Relaxed structures from a DFT study of P on N's site next to interstitial N in GaN (P63mc)

They can include metastable forms and reference structures, such as a clean host or a free molecule. Learned potentials proposed many of the starting structures, and made any amorphous part.

A periodic cell (Ga150N150P, charge +1), relaxed in r2SCAN:
301
Lattice="15.919 0 0 -7.9595 13.7863 0 0 0 15.5531" pbc="T T T"
Ga 6.375 1.841 0.012
Ga 9.483 1.849 0.006
Ga 4.766 4.607 0.007
Ga 7.94 4.606 0
Ga -3.214 7.386 0.002
Ga 3.186 7.367 0
Ga 6.357 7.353 0
Ga 9.534 7.352 0.001
Ga -4.76 10.071 0.011
Ga -1.585 10.109 0.001
Ga 4.781 10.126 0.002
Ga 7.945 10.088 -0.001
Ga -3.161 12.855 0.021
Ga 0.009 12.865 0.001
Ga 3.285 1.858 0.071
Ga -6.303 12.695 0.065
P 0.315 1.003 0.519
N 12.768 1.827 1.932
N -1.571 4.573 1.932
N 1.609 4.585 1.928
N 11.152 4.587 1.942
N 0.005 7.343 1.944
N 1.598 10.106 1.949
N 3.191 12.867 1.947
N 3.245 1.827 2.015
N 6.394 1.838 1.964
N 9.562 1.841 1.957
N 4.78 4.592 1.959
N 7.961 4.596 1.952
N -3.176 7.334 1.953
N 3.188 7.348 1.952
N 6.369 7.35 1.952
N 9.552 7.345 1.953
N -4.755 10.075 1.964
N -1.583 10.099 1.955
N 4.779 10.102 1.955
N 7.966 10.104 1.956
N -6.298 12.798 2.027
N 6.361 12.848 1.972
N -3.159 12.854 1.975
N 0.013 12.865 1.954
N 0.182 1.755 2.076
Ga 4.837 0.902 2.63
Ga 7.978 0.913 2.602
Ga 11.15 0.911 2.591
Ga 14.325 0.873 2.628
Ga 0.041 3.675 2.572
Ga 3.2 3.675 2.616
Ga 6.375 3.676 2.6
Ga 9.552 3.677 2.59
Ga 12.744 3.669 2.583
Ga -1.58 6.426 2.592
Ga 1.599 6.43 2.583
Ga 4.78 6.433 2.594
Ga 7.959 6.432 2.593
Ga 11.144 6.428 2.589
Ga -3.164 9.168 2.602
Ga 0.011 9.184 2.588
Ga 3.188 9.186 2.59
Ga 6.37 9.187 2.593
Ga 9.556 9.181 2.599
Ga -4.713 11.889 2.642
Ga -1.566 11.934 2.602
Ga 1.601 11.944 2.587
Ga 4.772 11.935 2.594
Ga 7.969 11.935 2.613
Ga 1.77 0.82 2.76
N 11.154 0.918 4.54
N 0.013 3.655 4.527
N 9.553 3.676 4.539
N 12.743 3.67 4.535
N -1.584 6.421 4.539
N 1.597 6.42 4.537
N 4.78 6.43 4.545
N 7.961 6.431 4.544
N 11.146 6.43 4.538
N 0.008 9.184 4.54
N 3.187 9.186 4.541
N 6.372 9.187 4.545
N 1.598 11.943 4.54
N 4.797 0.907 4.578
N 7.969 0.913 4.551
N 14.344 0.918 4.559
N 3.19 3.668 4.566
N 6.371 3.672 4.552
N -3.171 9.179 4.551
N 9.558 9.187 4.551
N -4.749 11.928 4.587
N -1.579 11.94 4.554
N 4.782 11.944 4.55
N 7.971 11.945 4.568
N 1.639 0.89 4.653
Ga 0.021 1.829 5.202
Ga 3.225 1.84 5.241
Ga 6.386 1.837 5.201
Ga 9.557 1.839 5.178
Ga 12.74 1.836 5.185
Ga -1.579 4.584 5.173
Ga 1.597 4.589 5.192
Ga 4.784 4.597 5.191
Ga 7.962 4.596 5.184
Ga 11.143 4.594 5.169
Ga -3.179 7.342 5.179
Ga 0.008 7.349 5.174
Ga 3.188 7.349 5.178
Ga 9.552 7.347 5.182
Ga 6.37 7.35 5.185
Ga -4.763 10.088 5.204
Ga -1.581 10.102 5.189
Ga 1.597 10.106 5.18
Ga 4.778 10.103 5.181
Ga 7.963 10.099 5.19
Ga -6.346 12.826 5.239
Ga -3.162 12.855 5.216
Ga 0.011 12.861 5.189
Ga 3.187 12.861 5.177
Ga 6.374 12.855 5.198
N 9.546 1.841 7.127
N 12.737 1.834 7.137
N -1.584 4.594 7.128
N 1.59 4.591 7.148
N 4.777 4.596 7.142
N 7.956 4.597 7.135
N 11.135 4.6 7.117
N -3.187 7.352 7.128
N 0.002 7.356 7.123
N 3.186 7.352 7.13
N 6.366 7.352 7.136
N 9.548 7.352 7.133
N -1.59 10.109 7.14
N 1.593 10.11 7.133
N 4.776 10.106 7.131
N 7.96 10.106 7.141
N 0.001 12.866 7.141
N 3.18 12.863 7.124
N 0.004 1.837 7.157
N 3.189 1.835 7.182
N 6.367 1.839 7.151
N -4.775 10.107 7.153
N -6.361 12.863 7.181
N -3.18 12.866 7.165
N 6.371 12.868 7.153
Ga 12.725 3.686 7.739
Ga 1.592 0.918 7.806
Ga 4.784 0.915 7.805
Ga 7.959 0.917 7.778
Ga 11.129 0.912 7.753
Ga 14.328 0.92 7.784
Ga -0.001 3.675 7.786
Ga 3.192 3.679 7.786
Ga 6.368 3.678 7.782
Ga 9.547 3.678 7.766
Ga -1.591 6.444 7.753
Ga 1.592 6.443 7.761
Ga 4.775 6.435 7.775
Ga 7.957 6.434 7.774
Ga 11.139 6.436 7.766
Ga -3.181 9.189 7.777
Ga 0.002 9.193 7.772
Ga 3.183 9.191 7.77
Ga 6.365 9.189 7.775
Ga 9.551 9.186 7.78
Ga -4.767 11.941 7.804
Ga -1.586 11.945 7.787
Ga 1.591 11.946 7.775
Ga 4.766 11.942 7.761
Ga 7.965 11.937 7.785
N 7.943 0.919 9.728
N 11.11 0.912 9.697
N 3.188 3.672 9.736
N 6.36 3.678 9.733
N 9.538 3.68 9.718
N 12.708 3.7 9.68
N 4.77 6.435 9.729
N 7.952 6.437 9.727
N 11.133 6.444 9.717
N -1.6 6.461 9.701
N 1.589 6.453 9.71
N -3.189 9.203 9.728
N -0.003 9.198 9.725
N 3.18 9.196 9.722
N 6.362 9.194 9.727
N 9.548 9.192 9.73
N 4.758 11.943 9.708
N 7.97 11.943 9.733
N -1.596 11.952 9.739
N 1.586 11.95 9.728
N 1.567 0.933 9.78
N 4.762 0.921 9.756
N 14.315 0.928 9.76
N -0.01 3.684 9.762
N -4.782 11.957 9.756
Ga 12.676 1.867 10.288
Ga -1.636 4.629 10.306
Ga 1.615 4.623 10.326
Ga 6.359 12.832 10.319
Ga 3.176 1.842 10.395
Ga 6.359 1.843 10.375
Ga 9.53 1.843 10.356
Ga -0.019 1.851 10.399
Ga 4.776 4.601 10.374
Ga 7.949 4.601 10.366
Ga 11.119 4.61 10.35
Ga -3.198 7.367 10.353
Ga -0.005 7.364 10.356
Ga 3.183 7.364 10.361
Ga 6.362 7.356 10.366
Ga 9.542 7.357 10.365
Ga -4.783 10.111 10.372
Ga -1.594 10.114 10.369
Ga 1.589 10.114 10.365
Ga 4.769 10.111 10.365
Ga 7.956 10.102 10.368
Ga -6.372 12.871 10.396
Ga -3.184 12.868 10.387
Ga -0.003 12.869 10.371
Ga 3.177 12.869 10.361
N 12.626 1.891 12.214
N -1.667 4.658 12.245
N 6.347 1.845 12.326
N 9.51 1.851 12.306
N 1.643 4.649 12.269
N 4.767 4.599 12.328
N 7.94 4.603 12.319
N 11.108 4.617 12.305
N -3.212 7.378 12.305
N -0.008 7.361 12.312
N 3.188 7.371 12.314
N 6.358 7.356 12.318
N 9.535 7.36 12.317
N -4.789 10.117 12.322
N -1.597 10.116 12.322
N 1.59 10.116 12.317
N 4.77 10.111 12.317
N 7.956 10.104 12.317
N 6.36 12.802 12.256
N -3.187 12.871 12.339
N -0.004 12.872 12.323
N 3.184 12.876 12.317
N 3.16 1.838 12.361
N -6.373 12.889 12.363
N -0.06 1.88 12.505
Ga 14.117 0.831 12.741
Ga -0.008 3.896 12.78
Ga 11.087 0.93 12.948
Ga 12.693 3.701 12.917
Ga -1.624 6.483 12.944
Ga 1.6 0.917 13.032
Ga 4.775 0.918 12.98
Ga 7.937 0.922 12.96
Ga 3.185 3.683 12.97
Ga 6.358 3.681 12.966
Ga 9.526 3.684 12.952
Ga 4.77 6.441 12.959
Ga 7.947 6.439 12.958
Ga 11.124 6.45 12.952
Ga 1.601 6.477 12.957
Ga -3.193 9.206 12.957
Ga -0.002 9.203 12.957
Ga 3.183 9.202 12.961
Ga 6.36 9.191 12.958
Ga 9.544 9.191 12.964
Ga -4.769 11.942 12.974
Ga -1.59 11.95 12.969
Ga 4.764 11.935 12.977
Ga 7.958 11.933 12.959
Ga 1.589 11.953 12.959
N 13.886 0.862 14.628
Ga -0.667 2.228 14.654
N -0.096 4.004 14.721
N 4.804 0.908 14.932
N 7.929 0.914 14.91
N 11.016 0.918 14.9
N 3.163 3.668 14.926
N 6.35 3.678 14.921
N 9.526 3.685 14.908
N 12.711 3.698 14.887
N 4.767 6.434 14.912
N 7.946 6.437 14.911
N 11.128 6.446 14.907
N -1.632 6.522 14.895
N 1.597 6.454 14.907
N -3.177 9.199 14.908
N 0.007 9.201 14.908
N 3.19 9.2 14.913
N 6.358 9.183 14.911
N 9.551 9.185 14.919
N -4.718 11.89 14.922
N -1.578 11.944 14.92
N 1.597 11.947 14.91
N 7.978 11.914 14.9
N 4.801 11.958 14.925
N 1.777 0.805 15.076
Ga 12.553 1.854 15.539
Ga 1.575 4.611 15.53
Ga 11.108 4.615 15.542
Ga -1.677 4.729 15.548
Ga -0.001 7.37 15.542
Ga 1.598 10.114 15.549
Ga 3.192 12.866 15.542
Ga 6.43 12.948 15.551

A periodic cell (Ga150N150P, net moment 1 μB), relaxed in r2SCAN:
301
Lattice="15.919 0 0 -7.9595 13.7863 0 0 0 15.5531" pbc="T T T"
Ga 0.002 1.837 0.004
Ga 3.178 1.821 0.007
Ga 6.37 1.83 -0.001
Ga 9.553 1.83 0.011
Ga 12.739 1.837 0.005
Ga -1.589 4.592 0.005
Ga 1.587 4.591 0.003
Ga 7.963 4.573 0.028
Ga 11.154 4.589 0.006
Ga -3.176 7.355 0.011
Ga -0.021 7.356 0.009
Ga 9.572 7.361 0.028
Ga -4.768 10.111 -0.001
Ga -1.593 10.112 0
Ga -6.356 12.88 0.007
Ga -3.182 12.866 0.003
Ga -0.003 12.867 0
Ga 3.171 12.883 0.009
Ga 6.368 12.873 0.003
Ga 4.751 4.525 0.069
Ga 3.118 7.36 0.068
Ga 4.736 10.162 0.068
Ga 8.008 10.166 0.069
N 6.36 7.357 1.864
N 1.579 10.117 1.949
N 0.001 1.837 1.957
N 3.182 1.831 1.959
N 6.368 1.829 1.952
N 9.549 1.836 1.959
N 12.736 1.838 1.956
N -1.591 4.595 1.956
N 1.589 4.593 1.956
N 4.772 4.565 2.003
N 7.96 4.586 1.967
N 11.148 4.593 1.956
N -3.183 7.355 1.959
N -0.011 7.355 1.959
N 3.154 7.365 2
N 9.559 7.357 1.967
N -4.768 10.114 1.952
N -1.595 10.112 1.953
N 4.75 10.129 2
N 7.984 10.128 2.003
N -6.363 12.872 1.959
N -3.184 12.867 1.956
N -0.004 12.868 1.953
N 3.176 12.875 1.959
N 6.368 12.87 1.956
Ga 4.786 6.441 2.548
Ga 6.366 9.177 2.548
Ga 1.592 0.919 2.601
Ga 4.775 0.917 2.597
Ga 7.958 0.916 2.596
Ga 11.142 0.923 2.598
Ga 14.328 0.921 2.595
Ga -0.002 3.674 2.595
Ga 3.171 3.665 2.608
Ga 6.372 3.66 2.603
Ga 9.556 3.675 2.594
Ga 12.738 3.674 2.595
Ga -1.596 6.432 2.598
Ga 1.573 6.427 2.606
Ga 7.934 6.448 2.551
Ga 11.147 6.43 2.594
Ga -3.182 9.193 2.596
Ga -0.006 9.194 2.594
Ga 3.161 9.204 2.61
Ga 9.568 9.195 2.603
Ga -4.774 11.949 2.597
Ga -1.594 11.949 2.594
Ga 1.586 11.952 2.594
Ga 4.772 11.967 2.606
Ga 7.962 11.965 2.608
N 7.957 0.919 4.548
N 11.143 0.923 4.548
N 14.328 0.922 4.547
N -0.003 3.674 4.547
N 6.37 3.665 4.545
N 9.558 3.673 4.54
N 12.738 3.675 4.545
N -1.596 6.432 4.548
N 1.575 6.426 4.55
N 4.771 6.435 4.523
N 7.957 6.435 4.522
N 11.15 6.429 4.54
N -3.185 9.192 4.548
N -0.006 9.193 4.546
N 3.166 9.201 4.548
N 6.364 9.194 4.523
N 9.563 9.194 4.545
N -1.594 11.949 4.547
N 1.587 11.952 4.546
N 4.773 11.966 4.55
N 1.591 0.919 4.553
N 4.774 0.919 4.55
N 3.171 3.669 4.552
N -4.777 11.949 4.55
N 7.959 11.963 4.552
Ga 3.17 7.357 5.148
Ga 4.765 10.119 5.148
Ga -0.001 1.838 5.188
Ga 3.182 1.835 5.193
Ga 6.367 1.834 5.192
Ga 9.55 1.838 5.184
Ga 12.736 1.839 5.185
Ga -1.592 4.594 5.185
Ga 1.586 4.592 5.19
Ga 4.773 4.588 5.15
Ga 7.961 4.59 5.154
Ga 11.147 4.593 5.18
Ga -3.184 7.354 5.184
Ga -0.008 7.356 5.186
Ga 6.364 7.355 5.153
Ga 9.557 7.354 5.154
Ga -4.773 10.112 5.192
Ga -1.596 10.112 5.187
Ga 1.58 10.116 5.19
Ga 7.964 10.115 5.15
Ga -6.366 12.869 5.193
Ga -3.185 12.868 5.188
Ga -0.004 12.869 5.187
Ga 3.177 12.872 5.186
Ga 6.368 12.874 5.19
N 0.001 1.837 7.14
N 3.183 1.836 7.145
N 6.366 1.838 7.144
N 9.551 1.834 7.134
N 12.738 1.837 7.136
N -1.59 4.593 7.136
N 1.591 4.593 7.14
N 4.772 4.574 7.1
N 7.964 4.572 7.102
N 11.148 4.592 7.131
N -3.181 7.355 7.134
N -0.009 7.358 7.135
N 3.153 7.366 7.095
N 6.365 7.354 7.125
N 9.574 7.36 7.102
N -4.777 10.111 7.144
N -1.598 10.113 7.139
N 1.58 10.117 7.14
N 4.749 10.13 7.095
N 7.976 10.123 7.1
N -6.366 12.869 7.145
N -3.186 12.868 7.14
N -0.006 12.87 7.139
N 3.174 12.872 7.135
N 6.369 12.868 7.14
Ga 4.725 6.414 7.672
Ga 8.001 6.409 7.686
Ga 6.359 9.244 7.672
Ga 1.592 0.919 7.78
Ga 4.776 0.919 7.781
Ga 7.958 0.921 7.779
Ga 11.144 0.921 7.772
Ga 14.329 0.919 7.778
Ga 0 3.675 7.778
Ga 3.184 3.674 7.777
Ga 6.366 3.681 7.767
Ga 9.558 3.67 7.766
Ga 12.739 3.674 7.775
Ga -1.594 6.431 7.772
Ga 1.579 6.435 7.765
Ga 11.152 6.43 7.766
Ga -3.187 9.191 7.779
Ga -0.007 9.194 7.778
Ga 3.175 9.195 7.758
Ga 9.547 9.189 7.767
Ga -4.776 11.948 7.781
Ga -1.595 11.95 7.778
Ga 7.961 11.948 7.777
Ga 1.585 11.952 7.778
Ga 4.768 11.958 7.765
N 4.696 6.416 9.607
N 8.019 6.399 9.619
N 6.342 9.268 9.607
N 1.595 0.917 9.732
N 4.778 0.921 9.733
N 7.956 0.925 9.732
N 11.149 0.921 9.721
N 14.333 0.917 9.73
N 0.005 3.672 9.73
N 3.191 3.681 9.734
N 6.366 3.693 9.731
N 9.569 3.665 9.716
N 12.746 3.67 9.727
N -1.591 6.427 9.721
N 1.572 6.43 9.715
N 11.162 6.423 9.716
N -3.19 9.19 9.732
N -0.007 9.194 9.73
N 3.176 9.195 9.719
N 9.536 9.184 9.731
N -4.776 11.944 9.733
N 7.959 11.939 9.734
N -1.596 11.95 9.73
N 1.585 11.952 9.73
N 4.768 11.966 9.715
Ga 6.333 7.373 9.916
Ga 3.159 7.353 10.345
Ga 4.763 10.131 10.345
Ga 0.004 1.836 10.369
Ga 3.186 1.84 10.365
Ga 6.366 1.849 10.372
Ga 9.558 1.831 10.361
Ga 12.741 1.833 10.366
Ga -1.585 4.593 10.366
Ga 1.593 4.596 10.365
Ga 4.778 4.627 10.368
Ga 7.98 4.586 10.354
Ga 11.156 4.588 10.363
Ga 9.569 7.339 10.354
Ga -3.175 7.35 10.361
Ga -0.01 7.355 10.359
Ga -4.787 10.105 10.372
Ga -1.599 10.113 10.369
Ga 1.586 10.113 10.371
Ga 7.933 10.092 10.368
Ga -6.368 12.863 10.365
Ga -3.186 12.868 10.371
Ga -0.007 12.871 10.369
Ga 3.177 12.874 10.359
Ga 6.367 12.865 10.365
P 6.718 7.15 12.045
N 0.008 1.833 12.322
N 3.186 1.829 12.318
N 6.364 1.849 12.326
N 9.575 1.78 12.311
N 12.747 1.826 12.321
N 8.066 4.439 12.311
N -1.576 4.591 12.321
N 1.591 4.59 12.324
N 4.764 4.614 12.339
N 11.182 4.573 12.323
N 9.74 7.338 12.311
N -3.122 7.361 12.311
N -0.029 7.365 12.31
N 3.065 7.357 12.296
N -4.787 10.108 12.326
N -1.599 10.118 12.321
N 1.584 10.114 12.325
N 7.938 10.11 12.339
N 4.713 10.211 12.296
N -6.358 12.87 12.318
N -3.186 12.868 12.323
N -0.011 12.868 12.321
N 3.158 12.885 12.31
N 6.371 12.87 12.324
Ga 1.597 0.916 12.962
Ga 4.78 0.918 12.962
Ga 7.958 0.918 12.958
Ga 11.157 0.908 12.965
Ga 14.339 0.919 12.964
Ga 3.173 3.648 12.967
Ga 9.634 3.576 12.972
Ga 0.006 3.665 12.964
Ga 6.386 3.693 12.972
Ga 12.767 3.658 12.963
Ga -1.575 6.427 12.965
Ga 1.513 6.431 12.961
Ga 11.271 6.412 12.972
Ga -3.184 9.193 12.958
Ga -0.008 9.198 12.958
Ga 3.186 9.189 12.964
Ga 9.546 9.166 12.972
Ga -4.773 11.945 12.962
Ga -1.597 11.951 12.961
Ga 1.582 11.951 12.958
Ga 4.738 12.017 12.961
Ga 7.978 11.971 12.967
Ga 8.371 6.196 13.061
Ga 4.445 6.348 13.155
Ga 6.276 9.52 13.155
N 5.785 7.689 13.251
N 1.591 0.919 14.913
N 4.776 0.915 14.916
N 7.962 0.918 14.912
N 11.145 0.926 14.917
N 14.33 0.923 14.916
N 3.165 3.645 14.919
N -0.002 3.672 14.916
N 6.365 3.675 14.926
N 9.566 3.662 14.923
N 12.744 3.671 14.915
N -1.598 6.428 14.917
N 1.554 6.431 14.917
N 8.014 6.402 14.938
N 11.163 6.427 14.923
N -3.181 9.189 14.912
N -0.005 9.191 14.913
N 3.187 9.189 14.925
N 9.551 9.194 14.926
N -4.773 11.949 14.916
N -1.593 11.948 14.915
N 1.589 11.952 14.913
N 4.758 11.982 14.917
N 7.977 11.98 14.919
N 4.63 6.33 15.076
N 6.385 9.368 15.076
Ga 6.315 7.383 15.328
Ga 1.585 10.114 15.549

A periodic cell (Ga150N150P, charge -1), relaxed in r2SCAN:
301
Lattice="15.919 0 0 -7.9595 13.7863 0 0 0 15.5531" pbc="T T T"
Ga 0.008 1.826 0.003
Ga 3.199 1.819 0.002
Ga 6.376 1.839 0.001
Ga 12.75 1.852 0.003
Ga 1.634 4.51 0.015
Ga 7.963 4.596 -0.001
Ga -3.127 7.388 0
Ga -4.867 10.116 0
Ga 4.891 10.129 0.01
Ga 7.967 10.114 0.005
Ga 0.015 12.849 0.01
Ga -6.367 12.874 0.004
Ga -3.195 12.896 0.008
Ga 6.391 12.881 0.002
Ga 3.254 12.955 0.01
Ga -0.021 7.064 0.139
Ga 1.937 10.32 0.066
Ga -1.944 10.237 0.202
N -0.732 8.884 0.363
N 6.375 7.355 1.95
N 0 1.828 1.956
N 3.183 1.833 1.955
N 6.369 1.846 1.956
N 9.557 1.845 1.951
N 12.737 1.833 1.956
N 1.618 4.538 1.968
N -1.603 4.562 1.951
N 4.782 4.592 1.955
N 7.963 4.597 1.954
N 11.146 4.596 1.95
N 3.19 7.348 1.955
N -3.171 7.365 1.964
N 9.551 7.354 1.952
N -4.832 10.117 1.957
N 1.633 10.148 1.969
N 4.789 10.115 1.963
N 7.945 10.115 1.957
N -6.375 12.871 1.957
N -3.214 12.915 1.96
N -0.008 12.879 1.967
N 3.194 12.884 1.963
N 6.371 12.87 1.955
N 0.052 7.165 2.085
N -1.787 10.263 2.157
Ga -0.091 9.166 2.301
Ga 1.592 0.919 2.597
Ga 4.769 0.943 2.603
Ga 7.965 0.932 2.591
Ga 11.145 0.927 2.601
Ga 14.328 0.918 2.596
Ga 0.003 3.667 2.594
Ga 3.203 3.656 2.604
Ga 6.373 3.682 2.594
Ga 9.555 3.682 2.59
Ga 12.73 3.666 2.595
Ga -1.603 6.396 2.63
Ga 1.65 6.367 2.647
Ga 4.783 6.435 2.582
Ga 7.963 6.434 2.59
Ga 11.151 6.437 2.581
Ga 3.184 9.183 2.601
Ga 6.366 9.188 2.601
Ga 9.523 9.189 2.601
Ga 7.957 11.95 2.596
Ga -4.782 11.953 2.595
Ga 1.587 11.966 2.612
Ga 4.778 11.951 2.596
Ga -3.26 9.194 2.662
Ga -1.627 12.045 2.677
N -0.017 9.188 4.442
N 7.962 0.934 4.546
N 14.326 0.919 4.549
N 0 3.671 4.548
N 6.37 3.679 4.549
N 9.551 3.679 4.545
N 12.73 3.67 4.548
N 4.786 6.43 4.539
N 7.959 6.433 4.544
N 11.133 6.428 4.538
N 3.187 9.187 4.549
N 7.957 11.949 4.55
N 4.777 11.951 4.547
N 1.593 0.92 4.551
N 4.774 0.93 4.556
N 11.142 0.923 4.551
N 3.193 3.669 4.556
N -1.613 6.416 4.573
N 1.621 6.412 4.588
N -3.224 9.178 4.598
N 6.365 9.188 4.551
N 9.536 9.19 4.552
N -4.78 11.952 4.55
N -1.596 11.995 4.612
N 1.589 11.961 4.556
Ga 0.001 7.371 5.122
Ga -1.584 10.106 5.124
Ga 1.556 10.093 5.127
Ga -0.001 1.836 5.187
Ga 3.184 1.839 5.197
Ga 6.369 1.843 5.191
Ga 9.552 1.845 5.188
Ga 12.734 1.837 5.188
Ga -1.593 4.583 5.189
Ga 1.596 4.58 5.196
Ga 4.779 4.597 5.188
Ga 7.961 4.597 5.185
Ga 11.141 4.595 5.182
Ga -3.199 7.34 5.193
Ga 3.199 7.35 5.186
Ga 6.369 7.35 5.185
Ga 9.549 7.35 5.184
Ga -4.798 10.117 5.2
Ga 4.77 10.112 5.18
Ga 7.95 10.111 5.19
Ga -6.372 12.869 5.187
Ga -3.2 12.883 5.208
Ga 0.007 12.889 5.2
Ga 3.185 12.868 5.183
Ga 6.366 12.868 5.187
N -0.001 1.834 7.139
N 3.183 1.838 7.147
N 6.367 1.84 7.144
N 9.55 1.841 7.141
N 12.734 1.836 7.139
N -1.593 4.579 7.135
N 1.592 4.58 7.14
N 4.776 4.595 7.142
N 7.959 4.595 7.139
N 11.14 4.593 7.136
N -3.199 7.343 7.134
N -0.002 7.35 7.102
N 3.196 7.349 7.129
N 6.367 7.351 7.138
N 9.547 7.351 7.137
N -4.796 10.119 7.144
N -1.599 10.112 7.105
N 1.588 10.11 7.102
N 4.779 10.114 7.129
N 7.953 10.111 7.14
N -6.373 12.87 7.14
N 0.004 12.882 7.141
N 3.189 12.871 7.132
N 6.367 12.868 7.138
N -3.2 12.877 7.15
Ga -1.598 6.427 7.736
Ga 1.595 6.43 7.736
Ga -3.194 9.189 7.736
Ga -0.006 9.19 7.733
Ga 3.183 9.189 7.742
Ga 1.593 11.949 7.747
Ga -1.594 11.953 7.741
Ga 1.59 0.919 7.781
Ga 4.775 0.923 7.788
Ga 7.96 0.924 7.787
Ga 11.142 0.919 7.777
Ga 14.326 0.918 7.777
Ga 0 3.671 7.779
Ga 3.185 3.676 7.785
Ga 6.367 3.677 7.781
Ga 9.55 3.677 7.78
Ga 12.731 3.674 7.776
Ga 4.776 6.433 7.783
Ga 7.957 6.433 7.779
Ga 11.136 6.43 7.78
Ga 6.363 9.189 7.774
Ga 9.542 9.188 7.778
Ga 4.775 11.949 7.772
Ga 7.957 11.949 7.777
Ga -4.784 11.953 7.784
N 1.592 0.919 9.732
N 4.776 0.922 9.738
N 7.959 0.92 9.738
N 11.142 0.921 9.727
N 14.328 0.919 9.728
N 0.002 3.674 9.727
N 3.186 3.674 9.735
N 6.367 3.676 9.733
N 9.549 3.675 9.732
N 12.728 3.672 9.726
N -1.617 6.415 9.679
N 1.608 6.42 9.682
N 4.775 6.432 9.734
N 7.956 6.431 9.731
N 11.134 6.429 9.73
N -3.213 9.18 9.684
N -0.005 9.191 9.696
N 3.202 9.181 9.688
N 6.368 9.188 9.724
N 9.54 9.186 9.727
N 4.778 11.95 9.722
N 7.959 11.95 9.728
N -4.778 11.952 9.732
N -1.596 11.968 9.691
N 1.595 11.966 9.694
Ga -0.006 7.31 10.268
Ga -3.187 7.351 10.349
Ga -1.633 10.124 10.272
Ga 1.623 10.123 10.285
Ga 0.001 1.839 10.37
Ga 3.183 1.839 10.373
Ga 6.369 1.839 10.376
Ga 9.551 1.837 10.373
Ga 12.735 1.837 10.365
Ga -1.596 4.59 10.355
Ga 1.593 4.599 10.37
Ga 4.775 4.596 10.374
Ga 7.958 4.595 10.372
Ga 11.141 4.594 10.372
Ga 9.547 7.35 10.372
Ga 3.175 7.353 10.362
Ga 6.364 7.352 10.372
Ga -4.787 10.109 10.355
Ga 4.777 10.11 10.358
Ga 7.955 10.111 10.364
Ga -6.369 12.868 10.372
Ga -3.182 12.867 10.37
Ga -0.001 12.859 10.361
Ga 3.185 12.868 10.362
Ga 6.367 12.868 10.368
N -0.022 7.287 12.182
N -1.675 10.133 12.202
N 1.648 10.138 12.208
N 0.004 1.837 12.321
N 3.186 1.836 12.321
N 6.372 1.836 12.326
N 9.55 1.835 12.325
N 12.739 1.836 12.314
N -1.595 4.577 12.302
N 1.594 4.601 12.319
N 4.777 4.596 12.325
N 7.959 4.594 12.323
N 11.142 4.596 12.323
N 9.55 7.349 12.323
N -3.186 7.354 12.306
N 3.17 7.355 12.319
N 6.364 7.351 12.323
N -4.802 10.117 12.301
N 4.79 10.117 12.305
N 7.956 10.115 12.312
N -6.368 12.87 12.322
N -3.18 12.864 12.324
N -0.003 12.852 12.321
N 3.194 12.874 12.311
N 6.374 12.871 12.318
Ga -0.041 9.197 12.6
Ga -1.588 6.423 12.931
Ga -3.211 9.198 12.94
Ga 1.595 0.92 12.961
Ga 4.779 0.916 12.957
Ga 7.961 0.906 12.966
Ga 11.149 0.921 12.955
Ga 14.331 0.922 12.958
Ga 0.005 3.678 12.958
Ga 3.182 3.678 12.959
Ga 6.368 3.676 12.965
Ga 9.551 3.676 12.963
Ga 12.736 3.673 12.953
Ga 4.762 6.437 12.966
Ga 7.957 6.432 12.963
Ga 11.15 6.437 12.97
Ga 1.557 6.457 12.982
Ga 3.191 9.198 12.952
Ga 6.37 9.193 12.955
Ga 9.54 9.19 12.952
Ga -4.776 11.948 12.958
Ga -1.59 11.916 12.964
Ga 1.601 11.938 12.954
Ga 7.962 11.949 12.959
Ga 4.781 11.951 12.956
P 0.41 9.13 14.703
N 1.6 0.917 14.915
N 4.788 0.922 14.908
N 7.961 0.913 14.92
N 14.335 0.924 14.912
N 11.168 0.974 14.905
N 0.007 3.649 14.915
N 3.222 3.631 14.907
N 6.375 3.676 14.916
N 9.553 3.681 14.915
N 12.722 3.662 14.903
N -1.622 6.337 14.875
N 1.637 6.301 14.933
N 4.775 6.432 14.918
N 7.964 6.428 14.914
N 11.162 6.443 14.922
N -3.331 9.209 14.877
N 3.378 9.209 14.9
N 6.425 9.183 14.903
N 9.511 9.18 14.9
N -1.606 11.948 14.927
N -4.782 11.958 14.916
N 4.81 11.971 14.915
N 7.97 11.951 14.914
N 1.687 12.098 14.904
Ga 9.555 1.843 15.549
Ga -1.608 4.54 15.546
Ga 11.149 4.605 15.547
Ga 6.37 7.35 15.547
Ga 9.56 7.348 15.548
Ga 3.159 7.369 15.544
Ga 4.78 4.596 15.551
